Relaxed point defects in MgCdZn2Se4 (I-4)

Each is one defect in a periodic cell, named by the atoms that it adds and removes. Nearby atoms may have rearranged, and its site needn't be the most stable one. Unless it was free, the lattice is the bulk crystal's, which may come from another functional.

Se in place of one Mg atom (Cd6Mg5Se25Zn12, charge -2), relaxed in r2SCAN:
48
Lattice="2.9375 -8.8126 -5.7987 2.9375 8.8126 -5.7987 8.8126 -2.9375 5.7987" pbc="T T T"
Cd 5.738 -2.851 -8.681
Se 4.317 -4.509 -7.18
Se 7.347 -1.315 -7.202
Se 4.356 1.392 -7.216
Mg 8.788 -2.902 -5.799
Zn 5.826 0.007 -5.795
Zn 11.773 -0.041 -5.811
Mg 8.864 2.791 -5.778
Mg 2.967 3.042 -5.848
Zn 5.773 -5.889 -5.687
Zn 6.1 5.627 -5.513
Se 4.423 -7.414 -4.435
Se 7.17 -4.304 -4.381
Se 13.102 -4.278 -4.392
Se 4.448 -1.414 -4.365
Se 10.375 -1.505 -4.349
Se 7.182 1.503 -4.333
Se 4.494 4.335 -4.227
Cd 2.929 -5.855 -3.001
Zn 5.749 -8.721 -2.943
Cd 8.739 -5.818 -2.871
Zn 11.763 -2.988 -2.892
Zn 5.784 -2.893 -2.895
Cd 8.844 0.045 -2.861
Cd 2.707 0.149 -2.832
Zn 5.844 2.898 -2.784
Se 2.222 -2.398 -1.721
Se 10.349 -10.151 -1.363
Se 7.317 -7.533 -1.448
Se 4.585 -4.461 -1.404
Se 10.269 -4.254 -1.382
Se 7.25 -1.537 -1.436
Se 10.287 1.71 -1.385
Se 7.296 4.291 -1.376
Se 4.37 1.586 -1.343
Zn 8.765 -2.871 -0.014
Mg 5.802 -0.017 0.041
Mg 11.679 -5.877 0.061
Zn 8.804 3.015 0.146
Se 7.374 -4.399 1.316
Se 10.093 -1.274 1.303
Se 10.02 -7.285 1.41
Se 7.376 1.47 1.436
Se 4.286 -1.44 1.528
Zn 8.708 0.023 2.927
Zn 8.713 -5.601 3.005
Cd 5.939 -2.903 2.994
Se 9.33 -3.565 4.41

Se in place of one Mg atom (Cd6Mg5Se25Zn12, charge +1, atomic moments summing to 0.7 μB), loosely relaxed in r2SCAN:
48
Lattice="2.9375 -8.8126 -5.7987 2.9375 8.8126 -5.7987 8.8126 -2.9375 5.7987" pbc="T T T"
Cd 5.879 -2.975 -8.683
Zn 8.849 -0.025 -8.664
Cd 5.803 2.962 -8.689
Se 4.338 -4.531 -7.225
Se 7.356 -1.337 -7.241
Se 4.355 1.33 -7.232
Zn 5.919 -5.803 -5.887
Mg 8.789 -2.937 -5.82
Zn 5.862 -0.005 -5.813
Zn 11.727 0.021 -5.789
Mg 8.801 2.932 -5.799
Zn 5.954 5.789 -5.746
Se 3.231 8.494 -5.563
Se 7.204 -4.363 -4.39
Se 4.516 -1.503 -4.39
Se 10.383 -1.501 -4.409
Se 7.197 1.499 -4.403
Se 4.508 4.352 -4.404
Se 4.622 -7.293 -4.35
Se 12.965 -4.48 -4.347
Cd 2.971 0.085 -2.971
Zn 11.646 2.907 -2.962
Cd 8.799 -5.866 -2.912
Zn 5.871 -2.925 -2.918
Zn 11.689 -2.887 -2.897
Cd 8.774 -0.02 -2.923
Zn 5.862 2.927 -2.931
Cd 8.816 5.894 -2.865
Se 4.451 -4.302 -1.456
Se 1.534 -1.686 -1.478
Se 10.278 -10.103 -1.414
Se 7.306 -7.453 -1.42
Se 10.303 -4.276 -1.433
Se 7.288 -1.602 -1.424
Se 4.452 1.594 -1.421
Se 10.294 1.58 -1.44
Se 7.271 4.283 -1.449
Zn 8.721 2.876 -0.092
Mg 11.739 -5.855 -0.017
Zn 8.797 -2.94 -0.021
Mg 5.869 -0.015 -0.001
Mg 11.724 -0.015 -0.022
Se 10.142 -7.276 1.409
Se 7.441 -4.415 1.408
Se 4.272 -1.439 1.418
Se 10.12 -1.428 1.401
Se 7.447 1.426 1.418
Zn 8.79 -0.01 2.897

Se in place of one Mg atom (Cd6Mg5Se25Zn12, charge -1, atomic moments summing to 0.6 μB), relaxed in r2SCAN:
48
Lattice="2.9375 -8.8126 -5.7987 2.9375 8.8126 -5.7987 8.8126 -2.9375 5.7987" pbc="T T T"
Cd 5.752 -2.853 -8.716
Zn 8.751 -0.007 -8.738
Cd 5.871 2.831 -8.735
Se 4.361 -4.52 -7.192
Se 7.357 -1.339 -7.214
Se 4.333 1.336 -7.192
Mg 2.929 -2.942 -5.759
Mg 8.781 -2.916 -5.787
Zn 5.866 0 -5.795
Zn 11.653 -0.017 -5.777
Zn 5.839 -5.875 -5.739
Mg 8.845 2.892 -5.747
Zn 5.984 5.674 -5.663
Se 4.514 -7.423 -4.434
Se 7.19 -4.338 -4.36
Se 13.077 -4.277 -4.384
Se 4.499 -1.448 -4.364
Se 10.35 -1.507 -4.325
Se 7.197 1.509 -4.342
Se 4.483 4.346 -4.294
Cd 8.768 -5.864 -2.874
Zn 11.726 -3.014 -2.881
Zn 5.807 -2.926 -2.895
Cd 2.845 0.17 -2.881
Zn 11.738 2.814 -2.92
Cd 8.777 0.005 -2.831
Zn 5.866 2.94 -2.841
Cd 8.855 5.894 -2.823
Se 1.852 -2.051 -1.683
Se 10.237 -9.996 -1.452
Se 7.259 -7.489 -1.43
Se 4.49 -4.41 -1.418
Se 10.272 -4.3 -1.363
Se 7.25 -1.612 -1.389
Se 4.438 1.609 -1.361
Se 10.272 1.637 -1.375
Se 7.293 4.311 -1.392
Zn 8.778 -2.942 0.021
Mg 5.834 -0.02 0.032
Mg 11.747 0.038 -0.02
Zn 8.808 3.043 0.105
Se 10.142 -7.392 1.383
Se 4.276 -1.483 1.445
Se 10.086 -1.342 1.353
Se 7.406 1.483 1.395
Se 7.483 -4.459 1.471
Zn 8.758 0.092 2.89
Se 9.294 -2.984 4.73

Mg in place of one Se atom (Cd6Mg7Se23Zn12, charge +2), relaxed in r2SCAN:
48
Lattice="2.9375 -8.8126 -5.7987 2.9375 8.8126 -5.7987 8.8126 -2.9375 5.7987" pbc="T T T"
Cd 5.925 -2.967 -8.851
Se 4.442 -4.491 -7.263
Se 7.471 -1.413 -7.318
Se 4.417 1.376 -7.284
Zn 5.639 -0.376 -6.277
Zn 5.819 -5.791 -5.749
Mg 8.88 -2.864 -5.713
Mg 8.825 2.835 -5.673
Se 4.622 4.302 -4.482
Se 4.586 -7.387 -4.425
Se 7.264 -4.377 -4.4
Se 13.112 -4.33 -4.394
Se 4.583 -1.484 -4.356
Se 10.419 -1.377 -4.347
Cd 8.818 0.585 -3.394
Mg 6.126 0.265 -3.197
Cd 3.017 -5.836 -2.976
Zn 11.737 -2.884 -2.954
Zn 5.942 -8.762 -2.932
Cd 8.813 -5.875 -2.854
Cd 2.765 0.039 -2.948
Zn 5.975 -3.073 -2.794
Zn 5.759 3.313 -2.652
Se 7.355 -1.456 -1.561
Se 4.542 1.533 -1.499
Se 10.349 1.631 -1.457
Se 10.383 -10.124 -1.42
Se 7.311 -7.473 -1.382
Se 10.339 -4.231 -1.443
Se 1.492 -1.607 -1.408
Se 4.503 -4.373 -1.35
Se 7.4 4.374 -1.347
Mg 11.725 -5.889 -0.079
Mg 11.729 -0.019 -0.077
Zn 8.871 -8.815 -0.016
Zn 3.045 -2.915 -0.028
Zn 8.812 -2.927 -0.049
Mg 0.031 0.001 -0.027
Zn 8.878 2.92 0.014
Mg 5.972 -0.042 0.109
Se 10.2 -7.276 1.402
Se 7.493 -4.427 1.392
Se 4.32 -1.431 1.427
Se 10.113 -1.382 1.353
Se 7.497 1.483 1.444
Zn 8.859 -5.841 2.892
Cd 5.959 -2.888 2.891
Zn 8.827 0.044 2.902

Mg in place of one Se atom (Cd6Mg7Se23Zn12, charge +4), relaxed in r2SCAN:
48
Lattice="2.9375 -8.8126 -5.7987 2.9375 8.8126 -5.7987 8.8126 -2.9375 5.7987" pbc="T T T"
Mg 5.87 -0.003 -11.549
Cd 5.966 -3.064 -8.786
Se 7.525 -1.441 -7.337
Se 4.463 -4.501 -7.198
Se 4.42 1.417 -7.126
Zn 5.65 -0.507 -6.343
Zn 5.881 -5.87 -5.779
Mg 3.002 -2.92 -5.784
Mg 8.87 -2.886 -5.672
Se 4.7 4.132 -4.452
Se 4.588 -7.404 -4.407
Se 7.28 -4.41 -4.384
Se 10.608 -1.507 -4.419
Se 13.17 -4.424 -4.332
Se 4.595 -1.325 -4.32
Mg 4.294 1.401 -4.345
Zn 5.963 -8.76 -2.962
Cd 3.066 -5.881 -2.941
Cd 8.903 -5.929 -2.903
Zn 11.81 -3.008 -2.896
Zn 5.997 -2.945 -2.939
Cd 9.148 -0.355 -2.69
Cd 2.589 -0.226 -2.674
Zn 5.664 3.374 -2.366
Se 10.134 1.75 -1.597
Se 4.52 -4.255 -1.476
Se 4.44 1.501 -1.528
Se 10.447 -10.137 -1.43
Se 7.376 -7.516 -1.399
Se 10.389 -4.29 -1.414
Se 7.366 -1.631 -1.4
Se 7.428 4.436 -1.328
Se 1.329 -1.821 -1.223
Mg 6.371 -5.505 -0.331
Mg 11.588 0.302 -0.215
Zn 8.989 -8.762 -0.036
Zn 3.125 -2.956 0.009
Zn 8.969 -2.914 -0.001
Mg 5.952 -0.014 -0.01
Zn 8.782 2.969 0.1
Se 10.267 -7.303 1.439
Se 4.338 -1.416 1.392
Se 10.367 -1.366 1.406
Se 7.53 1.387 1.41
Se 7.624 -4.316 1.47
Zn 8.863 -5.916 2.813
Cd 5.963 -2.818 2.878
Zn 8.903 0.055 2.933

Mg in place of one Se atom (Cd6Mg7Se23Zn12, charge -2), relaxed in r2SCAN:
48
Lattice="2.9375 -8.8126 -5.7987 2.9375 8.8126 -5.7987 8.8126 -2.9375 5.7987" pbc="T T T"
Cd 5.946 -3.121 -8.82
Zn 8.828 -0.096 -8.759
Cd 5.747 3.03 -8.697
Se 7.365 -1.468 -7.374
Se 4.235 1.351 -7.341
Se 4.327 -4.487 -7.192
Zn 6.332 0.601 -6.258
Mg 8.781 -2.931 -5.833
Mg 14.679 -2.95 -5.791
Mg 2.975 -2.82 -5.773
Zn 11.66 -0.048 -5.825
Zn 5.866 5.793 -5.782
Zn 5.728 -5.858 -5.665
Mg 8.393 2.355 -5.698
Mg 3.029 2.899 -5.729
Se 7.172 -4.341 -4.353
Se 10.315 -1.502 -4.389
Se 4.419 -7.39 -4.29
Se 13.134 -4.378 -4.326
Se 4.639 -1.429 -4.318
Se 4.726 4.188 -4.325
Mg 6.772 0.279 -3.696
Cd 9.409 1.135 -3.488
Zn 11.651 -2.945 -3.004
Cd 8.786 -5.873 -2.918
Zn 5.842 -2.98 -2.763
Cd 3.026 0.077 -2.845
Zn 6.177 2.58 -2.808
Se 7.333 -1.424 -1.584
Se 7.292 -7.513 -1.514
Se 10.316 -10.166 -1.421
Se 10.28 -4.256 -1.423
Se 1.504 -1.549 -1.408
Se 7.341 4.304 -1.37
Se 4.449 -4.412 -1.337
Se 4.311 1.697 -1.232
Se 10.551 1.753 -1.18
Zn 8.734 -2.859 -0.061
Mg 5.874 0.049 -0.058
Zn 8.841 3.001 0.029
Se 7.401 -4.444 1.287
Se 4.323 -1.46 1.343
Se 10.104 -7.226 1.352
Se 10.152 -1.44 1.427
Se 7.488 1.444 1.413
Zn 8.81 -5.713 2.876
Cd 5.893 -2.977 2.865
Zn 8.816 0.007 2.912

Mg in place of one Se atom (Cd6Mg7Se23Zn12, charge -4), loosely relaxed in r2SCAN:
48
Lattice="2.9375 -8.8126 -5.7987 2.9375 8.8126 -5.7987 8.8126 -2.9375 5.7987" pbc="T T T"
Cd 5.978 -2.948 -8.639
Zn 8.786 -0.07 -8.578
Cd 5.841 2.882 -8.539
Se 4.313 -4.549 -7.167
Se 4.341 1.282 -7.158
Se 7.31 -1.292 -7.117
Mg 8.8 -2.904 -5.818
Zn 11.71 -0.092 -5.818
Mg 2.99 2.969 -5.824
Zn 5.805 -5.93 -5.743
Mg 14.618 -2.979 -5.74
Zn 6.823 1.124 -5.678
Mg 8.792 2.864 -5.732
Zn 5.817 5.773 -5.733
Se 7.148 -4.349 -4.393
Se 10.393 -1.539 -4.389
Se 4.473 -7.432 -4.32
Se 13.089 -4.419 -4.302
Se 4.409 -1.457 -4.335
Se 4.509 4.323 -4.322
Zn 6.857 2.901 -3.839
Cd 8.765 0.766 -3.731
Mg 5.98 0.432 -3.237
Cd 8.842 -5.839 -2.999
Zn 5.779 -2.887 -2.893
Zn 11.754 -2.859 -2.906
Zn 11.666 2.83 -2.889
Cd 8.679 5.544 -2.925
Cd 2.746 -0.08 -2.797
Se 10.263 -10.292 -1.469
Se 7.423 -7.453 -1.511
Se 7.259 -1.501 -1.469
Se 10.29 -4.267 -1.429
Se 4.455 -4.234 -1.43
Se 10.275 1.53 -1.393
Se 1.32 -1.685 -1.339
Se 4.339 1.435 -1.309
Se 7.215 4.172 -1.267
Mg 11.679 -5.867 0.049
Zn 8.791 -2.846 -0.041
Zn 8.867 2.944 -0.003
Mg 5.818 -0.1 0.124
Se 10.146 -7.385 1.428
Se 7.593 -4.429 1.36
Se 10.171 -1.403 1.425
Se 7.497 1.378 1.423
Se 4.235 -1.528 1.508
Zn 8.778 -0.062 2.945

Mg in place of one Se atom (Cd6Mg7Se23Zn12, charge +3, atomic moments summing to 0.3 μB), relaxed in r2SCAN:
48
Lattice="2.9375 -8.8126 -5.7987 2.9375 8.8126 -5.7987 8.8126 -2.9375 5.7987" pbc="T T T"
Cd 5.923 -2.949 -8.834
Se 4.453 -4.484 -7.256
Se 7.45 -1.376 -7.299
Se 4.376 1.396 -7.303
Zn 5.608 -0.334 -6.291
Mg 8.84 -2.908 -5.776
Zn 5.808 -5.798 -5.747
Se 4.63 4.338 -4.476
Se 4.574 -7.395 -4.44
Se 7.265 -4.392 -4.41
Se 13.116 -4.346 -4.405
Se 10.453 -1.469 -4.437
Se 4.552 -1.449 -4.383
Mg 6.095 0.196 -3.112
Cd 2.989 -5.874 -3.007
Zn 11.754 -2.925 -2.969
Zn 5.907 -8.76 -2.94
Cd 8.85 -5.882 -2.887
Zn 5.906 -3.055 -2.928
Cd 2.735 0.044 -2.927
Cd 9.026 0.023 -2.892
Zn 5.683 3.326 -2.627
Se 7.274 -1.536 -1.478
Se 4.524 1.519 -1.49
Se 10.375 -10.106 -1.424
Se 7.332 -7.486 -1.417
Se 4.431 -4.284 -1.449
Se 10.333 -4.227 -1.448
Se 1.451 -1.606 -1.416
Se 10.364 1.668 -1.427
Se 7.391 4.344 -1.383
Mg 6.179 -5.616 -0.244
Mg 11.719 -5.895 -0.097
Zn 8.89 -8.786 -0.016
Zn 3.01 -2.871 -0.029
Zn 8.906 -2.939 0.032
Mg 11.766 0.018 -0.045
Zn 8.845 2.939 0.027
Mg 5.927 0.001 0.164
Se 10.194 -7.274 1.389
Se 7.524 -4.365 1.446
Se 4.289 -1.423 1.432
Se 10.142 -1.338 1.365
Se 7.519 1.474 1.44
Zn 8.873 -5.864 2.864
Cd 5.918 -2.848 2.914
Zn 8.84 0.054 2.923
Mg 8.819 -2.93 5.761

Mg in place of one Se atom (Cd6Mg7Se23Zn12, charge +1, atomic moments summing to 0.5 μB), relaxed in r2SCAN:
48
Lattice="2.9375 -8.8126 -5.7987 2.9375 8.8126 -5.7987 8.8126 -2.9375 5.7987" pbc="T T T"
Cd 5.895 -2.908 -8.774
Se 4.433 -4.521 -7.257
Se 7.412 -1.346 -7.269
Se 4.404 1.347 -7.283
Zn 5.887 -0.007 -5.924
Zn 5.849 -5.829 -5.767
Mg 8.842 -2.86 -5.76
Mg 8.861 2.816 -5.64
Se 4.581 -7.385 -4.414
Se 7.251 -4.379 -4.407
Se 13.097 -4.336 -4.402
Se 10.388 -1.419 -4.358
Se 4.58 4.346 -4.443
Se 4.504 -1.612 -4.343
Cd 8.919 0.752 -3.563
Mg 6.155 0.238 -3.278
Cd 2.974 -5.851 -2.951
Zn 11.738 -2.888 -2.953
Cd 2.797 -0.044 -2.989
Zn 5.922 -8.788 -2.909
Cd 8.821 -5.873 -2.892
Zn 5.902 -3.069 -2.809
Zn 5.738 3.291 -2.675
Se 7.34 -1.455 -1.608
Se 10.334 -4.247 -1.457
Se 4.537 1.507 -1.518
Se 10.374 -10.138 -1.425
Se 7.334 -7.471 -1.417
Se 1.48 -1.61 -1.39
Se 10.367 1.624 -1.43
Se 7.386 4.351 -1.363
Se 4.497 -4.409 -1.321
Mg 11.709 -5.914 -0.07
Zn 8.833 -2.882 -0.091
Mg 11.771 -0.02 -0.083
Zn 8.835 -8.846 -0.011
Zn 3.031 -2.937 -0.019
Mg 0.027 0.001 -0.014
Zn 8.882 2.905 0.008
Mg 5.974 -0.06 0.074
Se 10.159 -7.299 1.402
Se 7.531 -4.382 1.37
Se 4.315 -1.431 1.418
Se 10.15 -1.391 1.353
Se 7.503 1.455 1.431
Zn 8.845 -5.835 2.898
Cd 5.952 -2.907 2.879
Zn 8.841 0.015 2.893

Mg in place of one Se atom (Cd6Mg7Se23Zn12, charge -1, atomic moments summing to 0.5 μB), relaxed in r2SCAN:
48
Lattice="2.9375 -8.8126 -5.7987 2.9375 8.8126 -5.7987 8.8126 -2.9375 5.7987" pbc="T T T"
Mg 5.884 -0.007 -11.586
Cd 5.937 -3.064 -8.823
Se 7.388 -1.432 -7.387
Se 4.268 1.375 -7.382
Se 4.372 -4.507 -7.225
Zn 6.404 0.664 -6.349
Zn 5.829 -5.856 -5.751
Mg 8.781 -2.856 -5.788
Mg 2.983 -2.839 -5.828
Zn 11.723 -0.027 -5.823
Zn 5.913 5.798 -5.807
Mg 3.028 2.858 -5.747
Mg 8.445 2.418 -5.591
Se 4.513 -7.376 -4.359
Se 7.201 -4.348 -4.373
Se 10.311 -1.391 -4.365
Se 13.113 -4.34 -4.324
Se 4.61 -1.461 -4.319
Se 4.714 4.208 -4.342
Mg 6.453 0.345 -3.757
Cd 9.059 0.911 -3.173
Zn 5.934 -8.875 -2.959
Zn 11.632 -2.893 -3
Cd 8.768 -5.885 -2.888
Cd 2.891 -5.787 -2.941
Cd 2.927 0.007 -2.878
Zn 5.851 -2.992 -2.788
Zn 6.135 2.815 -2.767
Se 7.351 -1.433 -1.598
Se 10.335 -10.17 -1.427
Se 7.279 -7.499 -1.438
Se 10.279 -4.253 -1.438
Se 1.479 -1.591 -1.393
Se 4.411 1.607 -1.353
Se 4.489 -4.416 -1.335
Se 7.362 4.348 -1.313
Se 10.542 1.729 -1.185
Zn 8.704 -2.931 -0.062
Mg 5.915 -0.006 -0.023
Zn 8.854 2.986 0.068
Se 10.154 -7.229 1.34
Se 7.364 -4.541 1.309
Se 4.34 -1.469 1.357
Se 10.118 -1.468 1.401
Se 7.475 1.446 1.426
Zn 8.82 -5.798 2.871
Cd 5.921 -2.98 2.867
Zn 8.821 0.005 2.901

Mg in place of one Se atom (Cd6Mg7Se23Zn12, charge -3, atomic moments summing to 0.5 μB), loosely relaxed in r2SCAN:
48
Lattice="2.9375 -8.8126 -5.7987 2.9375 8.8126 -5.7987 8.8126 -2.9375 5.7987" pbc="T T T"
Cd 6.013 -2.96 -8.692
Zn 8.772 -0.084 -8.621
Cd 5.812 2.911 -8.626
Se 4.355 -4.53 -7.191
Se 4.333 1.305 -7.22
Se 7.297 -1.271 -7.132
Mg 8.807 -2.907 -5.873
Zn 5.818 -5.929 -5.764
Zn 11.699 -0.058 -5.82
Mg 3.036 2.944 -5.781
Mg 14.625 -2.974 -5.731
Zn 6.633 1.054 -5.692
Mg 8.75 2.885 -5.745
Zn 5.849 5.742 -5.739
Se 7.176 -4.357 -4.424
Se 10.319 -1.458 -4.398
Se 4.489 -7.418 -4.338
Se 13.071 -4.402 -4.303
Se 4.403 -1.481 -4.33
Se 4.634 4.243 -4.28
Zn 6.974 2.819 -3.834
Cd 8.689 0.727 -3.462
Mg 5.939 0.329 -3.186
Cd 8.804 -5.84 -2.952
Zn 5.793 -2.932 -2.916
Zn 11.699 -2.832 -2.941
Zn 11.692 2.865 -2.874
Cd 8.77 5.658 -2.875
Cd 2.731 -0.095 -2.791
Se 7.341 -7.454 -1.476
Se 4.442 -4.269 -1.466
Se 10.297 -10.228 -1.436
Se 10.285 -4.251 -1.44
Se 7.239 -1.541 -1.45
Se 7.249 4.179 -1.361
Se 1.337 -1.694 -1.303
Se 4.369 1.424 -1.336
Se 10.341 1.549 -1.336
Mg 11.693 -5.86 0.007
Zn 8.793 -2.868 -0.025
Zn 8.849 2.96 -0.014
Mg 5.824 -0.098 0.138
Se 10.128 -7.342 1.395
Se 7.57 -4.433 1.377
Se 10.167 -1.41 1.429
Se 7.471 1.409 1.435
Se 4.247 -1.539 1.505
Zn 8.802 -0.017 2.927

Cd in place of one Se atom (Cd7Mg6Se23Zn12, charge +2), relaxed in r2SCAN:
48
Lattice="2.9375 -8.8126 -5.7987 2.9375 8.8126 -5.7987 8.8126 -2.9375 5.7987" pbc="T T T"
Cd 5.867 -2.978 -8.766
Se 7.429 -1.389 -7.275
Se 4.365 1.367 -7.256
Se 4.395 -4.519 -7.22
Zn 5.576 -0.388 -6.188
Zn 5.842 -5.874 -5.784
Mg 2.932 2.919 -5.778
Mg 8.803 -2.939 -5.742
Se 4.529 -7.398 -4.407
Se 7.225 -4.408 -4.382
Se 13.102 -4.366 -4.391
Se 4.525 -1.511 -4.359
Se 10.431 -1.49 -4.413
Se 4.598 4.339 -4.432
Cd 6.948 1.355 -4.271
Zn 5.882 -8.789 -2.955
Cd 2.969 -5.877 -2.955
Cd 8.838 -5.889 -2.892
Zn 5.908 -2.98 -2.929
Zn 11.736 -2.961 -2.932
Cd 2.885 0.021 -2.918
Cd 9.041 -0.173 -2.68
Zn 5.622 3.289 -2.561
Se 10.344 -10.142 -1.413
Se 7.313 -7.508 -1.426
Se 4.434 -4.281 -1.431
Se 10.319 -4.266 -1.418
Se 1.459 -1.602 -1.421
Se 7.28 -1.6 -1.422
Se 4.433 1.578 -1.412
Se 10.361 1.639 -1.396
Se 7.372 4.336 -1.366
Mg 6.133 -5.67 -0.201
Zn 8.864 -8.798 -0.017
Mg 11.732 -5.891 -0.016
Zn 2.985 -2.888 -0.013
Zn 8.834 -2.926 0.005
Mg 5.898 0.018 0.023
Zn 8.817 2.908 0.055
Se 10.164 -7.309 1.415
Se 4.297 -1.416 1.407
Se 10.143 -1.412 1.412
Se 7.481 1.426 1.435
Se 7.504 -4.4 1.464
Zn 8.866 -5.872 2.884
Cd 5.893 -2.868 2.896
Zn 8.828 0.013 2.919
Mg 8.817 -2.95 5.772

Cd in place of one Se atom (Cd7Mg6Se23Zn12, charge +4), relaxed in r2SCAN:
48
Lattice="2.9375 -8.8126 -5.7987 2.9375 8.8126 -5.7987 8.8126 -2.9375 5.7987" pbc="T T T"
Cd 5.939 -2.958 -8.829
Se 4.424 -4.483 -7.28
Se 7.435 -1.377 -7.28
Se 4.333 1.387 -7.301
Zn 5.52 -0.403 -6.372
Mg 8.818 -2.926 -5.781
Mg 2.998 2.974 -5.793
Zn 5.661 -5.706 -5.642
Se 4.468 -1.501 -4.461
Se 10.446 -1.504 -4.464
Se 4.663 4.345 -4.459
Se 4.536 -7.412 -4.424
Se 7.258 -4.403 -4.405
Se 13.122 -4.377 -4.395
Cd 2.962 -5.896 -2.986
Zn 5.844 -3.093 -2.99
Zn 11.766 -2.946 -3.002
Cd 5.886 0.063 -2.951
Zn 5.882 -8.761 -2.93
Cd 8.81 -5.923 -2.881
Cd 2.659 0.051 -2.903
Cd 9.314 -0.332 -2.528
Zn 5.597 3.402 -2.533
Se 4.402 -4.269 -1.463
Se 10.297 -4.224 -1.489
Se 10.34 -10.115 -1.395
Se 7.294 -7.497 -1.397
Se 1.428 -1.619 -1.403
Se 7.252 -1.574 -1.449
Se 4.454 1.579 -1.418
Se 10.376 1.669 -1.387
Se 7.392 4.33 -1.367
Mg 6.236 -5.526 -0.322
Mg 11.608 -5.959 -0.181
Zn 8.866 -8.768 -0.003
Zn 3.012 -2.851 -0.022
Zn 8.831 2.929 0.055
Zn 9.003 -3.038 0.15
Mg 5.913 0.033 0.222
Se 10.175 -7.291 1.409
Se 4.276 -1.414 1.444
Se 10.135 -1.311 1.369
Se 7.502 -4.362 1.483
Se 7.519 1.476 1.469
Zn 8.866 -5.878 2.866
Cd 5.885 -2.834 2.933
Zn 8.795 0.022 2.951
Mg 8.79 -2.943 5.765

Cd in place of one Se atom (Cd7Mg6Se23Zn12, charge -2), relaxed in r2SCAN:
48
Lattice="2.9375 -8.8126 -5.7987 2.9375 8.8126 -5.7987 8.8126 -2.9375 5.7987" pbc="T T T"
Cd 5.859 -3.135 -8.851
Cd 5.78 2.954 -8.599
Se 7.385 -1.522 -7.441
Se 4.258 1.272 -7.28
Se 4.286 -4.513 -7.208
Zn 5.999 -0.047 -6.062
Zn 11.727 -0.092 -5.837
Zn 5.886 5.788 -5.761
Mg 2.951 8.765 -5.803
Zn 5.691 -5.845 -5.668
Mg 8.699 -2.839 -5.707
Mg 8.91 2.673 -5.701
Mg 3.037 2.888 -5.736
Se 4.497 -1.603 -4.399
Se 10.369 -1.491 -4.365
Se 4.413 -7.399 -4.29
Se 7.134 -4.357 -4.341
Se 13.112 -4.363 -4.337
Se 4.677 4.233 -4.318
Cd 6.821 1.266 -4.176
Cd 9.433 0.952 -3.538
Zn 5.892 -8.891 -2.986
Cd 8.815 -5.879 -2.993
Zn 11.655 -2.956 -2.947
Cd 3.055 0.035 -2.936
Cd 8.777 5.836 -2.916
Zn 5.843 -2.923 -2.779
Zn 6.036 2.829 -2.479
Se 7.375 -7.554 -1.558
Se 7.382 -1.429 -1.63
Se 10.346 -10.208 -1.441
Se 10.241 -4.289 -1.435
Se 1.541 -1.57 -1.411
Se 4.497 -4.423 -1.304
Se 4.246 1.649 -1.207
Se 10.503 1.704 -1.218
Se 7.34 4.44 -1.194
Zn 8.714 -2.797 -0.121
Mg 5.917 0.015 -0.144
Mg 11.656 -5.867 0.018
Zn 8.847 2.972 0.044
Se 4.345 -1.446 1.328
Se 10.083 -7.326 1.428
Se 7.499 -4.37 1.362
Se 10.166 -1.448 1.408
Se 7.489 1.408 1.376
Zn 8.832 -5.77 2.928
Zn 8.816 -0.027 2.88

Cd in place of one Se atom (Cd7Mg6Se23Zn12, charge +3, atomic moments summing to 0.5 μB), relaxed in r2SCAN:
48
Lattice="2.9375 -8.8126 -5.7987 2.9375 8.8126 -5.7987 8.8126 -2.9375 5.7987" pbc="T T T"
Cd 5.905 -2.965 -8.785
Se 7.427 -1.376 -7.262
Se 4.346 1.372 -7.276
Se 4.406 -4.502 -7.244
Zn 5.573 -0.353 -6.242
Mg 8.811 -2.943 -5.767
Mg 2.952 2.939 -5.793
Zn 5.781 -5.795 -5.732
Se 4.54 -7.402 -4.426
Se 7.234 -4.397 -4.381
Se 13.1 -4.379 -4.383
Se 4.499 -1.474 -4.362
Se 10.446 -1.509 -4.44
Se 4.609 4.329 -4.433
Cd 6.252 0.428 -3.28
Cd 2.962 -5.896 -2.978
Zn 5.871 -8.767 -2.93
Cd 8.828 -5.909 -2.89
Zn 5.859 -3.034 -2.936
Zn 11.739 -2.966 -2.948
Cd 2.736 0.021 -2.889
Cd 9.145 -0.195 -2.677
Zn 5.638 3.286 -2.588
Se 10.333 -10.13 -1.399
Se 7.3 -7.495 -1.406
Se 4.401 -4.282 -1.442
Se 10.296 -4.248 -1.439
Se 1.422 -1.623 -1.39
Se 7.235 -1.576 -1.437
Se 4.438 1.532 -1.416
Se 10.363 1.655 -1.398
Se 7.37 4.309 -1.37
Mg 6.192 -5.578 -0.275
Mg 11.685 -5.91 -0.088
Zn 8.861 -8.778 -0.007
Zn 2.98 -2.888 0
Mg 11.725 5.865 -0.018
Zn 8.886 -2.944 0.05
Mg 5.874 -0.005 0.145
Zn 8.82 2.914 0.055
Se 10.172 -7.293 1.409
Se 10.129 -1.361 1.398
Se 7.485 1.438 1.443
Se 7.502 -4.37 1.468
Se 4.26 -1.435 1.451
Zn 8.862 -5.873 2.871
Cd 5.882 -2.863 2.928
Zn 8.796 0.022 2.939
